Relaxed surfaces of CoVO4 (Cmcm)

Miller indices refer to the conventional cell with roughly a = 5.5 Å, b = 8.1 Å, c = 5.8 Å. A slab's termination, or an adsorbate's site, needn't be the most stable one. Unless it was free, the lattice is the bulk crystal's, which may come from another functional.

A (011) slab (8 Co, 32 O and 8 V atoms, net moment 8 μB), relaxed in r2SCAN+U:
48
Lattice="5.4508 0 0 0 9.9624 0 0 0 23.9295" pbc="T T F"
O 5.446 1.373 7.067
O 5.443 6.433 7.268
O 1.4 8.954 7.421
O 4.037 8.954 7.419
V 5.443 8.118 7.896
Co 2.719 9.743 8.44
Co 5.443 5.143 8.456
V 5.445 1.671 8.61
O 5.443 3.386 8.765
O 1.484 0.935 9.347
O 3.956 0.934 9.346
O 5.443 8.026 9.563
O 2.717 3.302 9.703
O 2.718 8.346 9.713
O 1.276 5.746 9.788
O 4.158 5.747 9.788
V 2.718 4.849 10.307
Co 2.72 1.658 10.657
Co 5.446 6.684 10.866
V 2.72 8.42 11.356
O 2.72 0.07 11.692
O 1.462 2.354 11.949
O 3.978 2.353 11.948
O 2.72 4.751 11.946
O 5.443 5.2 12.002
O 1.253 7.598 12.002
O 4.188 7.599 11.999
O 5.446 9.882 12.257
V 5.446 1.532 12.593
Co 2.721 3.268 13.083
Co 5.444 8.294 13.292
V 5.443 5.102 13.641
O 5.445 1.606 14.236
O 1.434 4.206 14.159
O 4.002 4.205 14.162
O 5.442 6.65 14.245
O 2.718 1.926 14.386
O 1.23 9.016 14.602
O 4.209 9.018 14.603
O 2.723 6.563 15.185
V 2.72 8.279 15.338
Co 5.446 0.209 15.51
Co 2.714 4.808 15.494
V 2.72 1.833 16.053
O 1.314 0.995 16.53
O 4.128 1 16.53
O 2.717 3.517 16.682
O 2.72 8.577 16.881

A (011) slab (8 Co, 32 O and 8 V atoms, net moment 4 μB), relaxed in r2SCAN+U:
48
Lattice="5.4508 0 0 0 9.9624 0 0 0 23.9295" pbc="T T F"
O 5.448 1.622 7.097
O 5.443 6.492 7.36
O 1.385 9.03 7.424
O 4.053 9.026 7.423
V 5.444 8.171 7.941
Co 2.719 9.804 8.415
Co 5.446 5.148 8.51
V 5.446 1.759 8.669
O 5.443 3.413 9.064
O 1.485 0.958 9.36
O 3.952 0.959 9.353
O 5.444 8.086 9.608
O 2.716 3.313 9.694
O 1.267 5.75 9.747
O 4.176 5.749 9.744
O 2.715 8.268 9.769
V 2.72 4.849 10.288
Co 2.719 1.661 10.663
Co 5.444 6.698 10.865
V 2.718 8.42 11.379
O 2.722 0.089 11.681
O 1.472 2.369 11.934
O 3.971 2.367 11.931
O 2.722 4.751 11.928
O 5.445 5.2 11.992
O 1.245 7.581 12.015
O 4.193 7.578 12.01
O 5.448 9.859 12.268
V 5.446 1.528 12.569
Co 2.721 3.252 13.069
Co 5.444 8.285 13.285
V 5.443 5.107 13.633
O 5.447 1.669 14.178
O 1.425 4.195 14.17
O 4.019 4.182 14.174
O 5.443 6.642 14.246
O 2.718 1.879 14.341
O 1.232 8.985 14.6
O 4.209 8.981 14.6
O 2.716 6.517 15.02
V 2.718 8.201 15.311
Co 2.722 4.774 15.406
Co 5.443 0.148 15.54
V 2.717 1.79 16.007
O 1.324 0.931 16.526
O 4.107 0.928 16.523
O 2.715 3.464 16.583
O 2.714 8.409 16.871

A (011) slab with H added as an adsorbate (8 Co, 1 H, 32 O and 8 V atoms, net moment 13 μB), relaxed in r2SCAN+U with the first 16 atoms held:
49
Lattice="5.4508 0 0 0 9.9624 0 0 0 23.9295" pbc="T T F"
O 0.029 1.359 5.827
O 0.029 6.4 5.968
O 4.123 8.899 6.083
O 1.431 8.953 6.1
V 0.023 8.063 6.59
Co 2.709 9.677 7.137
Co 5.444 5.138 7.2
V 5.426 1.683 7.368
O 5.429 3.402 7.502
O 3.897 0.963 8.047
O 1.41 0.971 8.153
O 5.448 8.016 8.266
O 2.701 3.312 8.447
O 1.276 5.746 8.525
O 4.162 5.745 8.52
O 2.722 8.262 8.472
V 2.718 4.854 9.053
Co 2.696 1.664 9.401
Co 5.447 6.686 9.597
V 2.722 8.404 10.104
O 2.716 0.065 10.412
O 1.472 2.357 10.698
O 3.969 2.353 10.684
O 2.721 4.75 10.695
O 5.437 5.2 10.725
O 1.251 7.592 10.746
O 4.196 7.595 10.745
O 5.443 9.874 11.019
V 5.443 1.537 11.33
Co 2.721 3.267 11.822
Co 5.448 8.287 12.037
V 5.435 5.093 12.367
O 1.402 4.173 12.885
O 4.025 4.171 12.906
O 5.445 1.663 12.953
O 5.448 6.641 12.992
O 2.724 1.934 13.196
O 1.224 9.022 13.36
O 4.224 9.029 13.358
O 2.736 6.658 13.843
V 2.726 8.293 14.131
Co 2.693 4.848 14.166
Co 0.002 0.152 14.272
V 2.731 1.768 14.829
O 1.353 0.924 15.309
O 4.126 0.935 15.308
O 2.685 3.496 15.62
O 2.726 8.486 15.707
H 2.04 3.588 16.329
